Relaxed structures: Cmcm ZrGe2(010) on Fm-3m Ar(100)

1 cell of ZrGe2(010) on 1 of Ar(100), with [100] along [011]; the film is strained by −2.7% and −3.9% in the plane and +2.9% along its normal. The learned potential PET-MAD placed the film on the substrate, for up to three pairs of terminations. DFT then relaxed up to 6 Å on each side of the interface, with the rest of the substrate held and the rest of the film rigid, and the same atoms of each slab alone.

The interface (7 Ar, 8 Ge and 4 Zr atoms), relaxed in r2SCAN+rVV10:
19
Lattice="3.6603 0 0 0 3.6603 0 0 0 48" pbc="T T F"
Ar 3.604 3.652 7.079
Ar 1.801 1.823 9.819
Ar 0 0 12.547
Ar 1.83 1.83 15.135
Ar 0 0 17.723
Ar 1.985 1.813 20.554
Ar 0.198 3.632 23.224
Ge 0.606 3.549 27.135
Zr 2.436 1.719 27.826
Ge 0.606 1.72 30.041
Ge 2.436 3.55 30.044
Zr 0.606 3.55 32.265
Ge 2.436 1.72 33.075
Ge 2.438 3.551 34.819
Zr 0.607 1.721 35.63
Ge 2.439 1.724 37.848
Ge 0.605 3.551 37.847
Zr 2.433 3.553 40.044
Ge 0.605 1.721 40.839

The slab of Fm-3m Ar(100) alone (7 Ar atoms), relaxed in r2SCAN+rVV10:
7
Lattice="3.6603 0 0 0 3.6603 0 0 0 30.24" pbc="T T F"
Ar 3.604 3.652 7.052
Ar 1.801 1.823 9.792
Ar 0 0 12.52
Ar 1.83 1.83 15.108
Ar 0 0 17.696
Ar 1.853 1.829 20.424
Ar 0.067 0.018 23.188

The strained slab of Cmcm ZrGe2(010) alone (8 Ge and 4 Zr atoms), relaxed in r2SCAN+rVV10:
12
Lattice="3.6603 0 0 0 3.6603 0 0 0 26.88" pbc="T T F"
Ge 0.604 3.551 6.643
Zr 2.434 1.721 7.32
Ge 0.604 1.721 9.535
Ge 2.435 3.551 9.539
Zr 0.604 3.551 11.756
Ge 2.434 1.721 12.567
Ge 2.436 3.552 14.31
Zr 0.606 1.722 15.121
Ge 2.437 1.725 17.339
Ge 0.603 3.553 17.339
Zr 2.432 3.554 19.535
Ge 0.604 1.722 20.33

The interface (7 Ar, 8 Ge and 4 Zr atoms), relaxed in r2SCAN+rVV10:
19
Lattice="3.6603 0 0 0 3.6603 0 0 0 48" pbc="T T F"
Ar 3.604 3.652 7.149
Ar 1.801 1.823 9.889
Ar 0 0 12.617
Ar 1.83 1.83 15.205
Ar 0 0 17.793
Ar 1.8 1.834 20.347
Ar 3.616 3.652 22.946
Ge 1.778 1.823 26.02
Zr 3.608 3.653 26.103
Ge 1.778 3.648 28.197
Zr 3.609 1.818 29.077
Ge 1.779 1.818 31.314
Ge 3.608 3.648 31.314
Zr 1.778 3.648 33.526
Ge 3.608 1.818 34.336
Ge 3.607 3.647 36.131
Zr 1.776 1.817 36.789
Ge 3.605 1.82 39.108
Ge 1.777 3.652 39.11

The strained slab of Cmcm ZrGe2(010) alone (8 Ge and 4 Zr atoms), relaxed in r2SCAN+rVV10:
12
Lattice="3.6603 0 0 0 3.6603 0 0 0 26.88" pbc="T T F"
Ge 1.692 1.818 6.739
Zr 3.522 3.648 6.882
Ge 1.692 3.649 8.982
Zr 3.523 1.819 9.874
Ge 1.693 1.819 12.106
Ge 3.522 3.649 12.106
Zr 1.692 3.649 14.318
Ge 3.522 1.819 15.128
Ge 3.521 3.648 16.923
Zr 1.69 1.818 17.581
Ge 3.519 1.821 19.9
Ge 1.691 3.653 19.902

The interface (7 Ar, 8 Ge and 4 Zr atoms), relaxed in r2SCAN+rVV10:
19
Lattice="3.6603 0 0 0 3.6603 0 0 0 46.08" pbc="T T F"
Ar 3.604 3.652 6.564
Ar 1.801 1.823 9.304
Ar 0 0 12.032
Ar 1.83 1.83 14.62
Ar 0 0 17.208
Ar 2.18 1.838 20.022
Ar 0.486 3.655 22.751
Ge 0.963 1.679 26.445
Ge 2.791 3.507 26.671
Zr 0.964 3.503 28.971
Ge 2.794 1.672 29.524
Ge 2.794 3.502 31.344
Zr 0.964 1.673 32.156
Ge 2.794 1.672 34.366
Ge 0.963 3.502 34.366
Zr 2.793 3.501 36.568
Ge 0.961 1.671 37.411
Zr 2.789 1.668 39.455
Ge 0.961 3.497 39.494

The strained slab of Cmcm ZrGe2(010) alone (8 Ge and 4 Zr atoms), relaxed in r2SCAN+rVV10:
12
Lattice="3.6603 0 0 0 3.6603 0 0 0 26.88" pbc="T T F"
Ge 0.966 1.673 6.874
Ge 2.796 3.503 7.066
Zr 0.967 3.501 9.387
Ge 2.797 1.67 9.93
Ge 2.797 3.498 11.756
Zr 0.967 1.668 12.567
Ge 2.797 1.667 14.777
Ge 0.966 3.498 14.777
Zr 2.796 3.497 16.98
Ge 0.964 1.667 17.823
Zr 2.792 1.664 19.867
Ge 0.964 3.493 19.906
